Relaxed structures: Fm-3m Li2O(111) on Pbcn MgNb2O6(100)

6 cells of Li2O(111) on 2 of MgNb2O6(100), with [1-21] along [010]; the film is strained by +3.6% and +1.7% in the plane and −1.1% along its normal. The learned potential PET-MAD placed the film on the substrate, for up to three pairs of terminations. DFT then relaxed up to 6 Å on each side of the interface, with the rest of the substrate held and the rest of the film rigid, and the same atoms of each slab alone.

The strained slab of Fm-3m Li2O(111) alone (84 Li and 42 O atoms), relaxed in r2SCAN+rVV10:
126
Lattice="0 5.6844 0 -10.0287 0 0 0 0 30.24" pbc="T T F"
Li -7.582 0.392 6.706
Li -4.239 0.392 6.706
Li -0.897 0.392 6.706
Li -9.254 3.235 6.706
Li -5.911 3.235 6.706
Li -2.568 3.235 6.706
O -9.254 1.348 7.31
O -5.911 1.348 7.31
O -2.568 1.348 7.31
O -7.582 4.191 7.31
O -4.24 4.191 7.31
O -0.897 4.191 7.31
Li -7.583 2.299 7.966
Li -4.24 2.299 7.966
Li -0.897 2.299 7.966
Li -9.254 5.141 7.966
Li -5.911 5.141 7.966
Li -2.568 5.141 7.966
Li -9.254 1.356 9.268
Li -5.912 1.356 9.268
Li -2.569 1.356 9.268
Li -7.583 4.198 9.268
Li -4.24 4.198 9.268
Li -0.897 4.198 9.268
O -7.583 2.307 9.915
O -4.24 2.307 9.915
O -0.897 2.307 9.915
O -9.255 5.149 9.915
O -5.912 5.149 9.915
O -2.569 5.149 9.915
Li -7.583 0.415 10.563
Li -4.241 0.415 10.563
Li -0.898 0.415 10.563
Li -9.255 3.257 10.563
Li -5.912 3.257 10.563
Li -2.569 3.257 10.563
Li -7.584 2.315 11.86
Li -4.241 2.315 11.86
Li -0.898 2.315 11.86
Li -9.255 5.157 11.86
Li -5.912 5.157 11.86
Li -2.569 5.157 11.86
O -7.584 0.42 12.512
O -4.241 0.42 12.512
O -0.898 0.42 12.512
O -9.255 3.263 12.512
O -5.912 3.263 12.512
O -2.569 3.263 12.512
Li -9.255 1.368 13.164
Li -5.912 1.368 13.164
Li -2.569 1.368 13.164
Li -7.584 4.21 13.164
Li -4.241 4.21 13.164
Li -0.898 4.21 13.164
Li -7.584 0.42 14.468
Li -4.241 0.42 14.468
Li -0.898 0.42 14.468
Li -9.255 3.263 14.468
Li -5.912 3.263 14.468
Li -2.569 3.263 14.468
O -9.255 1.368 15.12
O -5.912 1.368 15.12
O -2.569 1.368 15.12
O -7.584 4.21 15.12
O -4.241 4.21 15.12
O -0.898 4.21 15.12
Li -7.584 2.315 15.772
Li -4.241 2.315 15.772
Li -0.898 2.315 15.772
Li -9.255 5.157 15.772
Li -5.912 5.157 15.772
Li -2.569 5.157 15.772
Li -9.255 1.368 17.076
Li -5.912 1.368 17.076
Li -2.569 1.368 17.076
Li -7.584 4.21 17.076
Li -4.241 4.21 17.076
Li -0.898 4.21 17.076
O -7.584 2.315 17.728
O -4.241 2.315 17.728
O -0.898 2.315 17.728
O -9.255 5.157 17.728
O -5.912 5.157 17.728
O -2.569 5.157 17.728
Li -7.584 0.42 18.38
Li -4.241 0.42 18.38
Li -0.898 0.42 18.38
Li -9.255 3.263 18.38
Li -5.912 3.263 18.38
Li -2.569 3.263 18.38
Li -7.582 2.322 19.671
Li -4.239 2.322 19.671
Li -0.897 2.322 19.671
Li -9.254 5.164 19.671
Li -5.911 5.164 19.671
Li -2.568 5.164 19.671
O -7.579 0.428 20.313
O -4.237 0.428 20.313
O -0.894 0.428 20.313
O -9.251 3.27 20.313
O -5.908 3.27 20.313
O -2.565 3.27 20.313
Li -9.255 1.381 20.957
Li -5.912 1.381 20.957
Li -2.569 1.381 20.957
Li -7.584 4.223 20.957
Li -4.241 4.223 20.957
Li -0.898 4.223 20.957
Li -7.58 0.435 22.254
Li -4.237 0.435 22.254
Li -0.894 0.435 22.254
Li -9.251 3.278 22.254
Li -5.909 3.278 22.254
Li -2.566 3.278 22.254
O -9.254 1.388 22.903
O -5.912 1.388 22.903
O -2.569 1.388 22.903
O -7.583 4.23 22.903
O -4.24 4.23 22.903
O -0.897 4.23 22.903
Li -7.583 2.345 23.512
Li -4.24 2.345 23.512
Li -0.897 2.345 23.512
Li -9.254 5.187 23.512
Li -5.911 5.187 23.512
Li -2.568 5.187 23.512
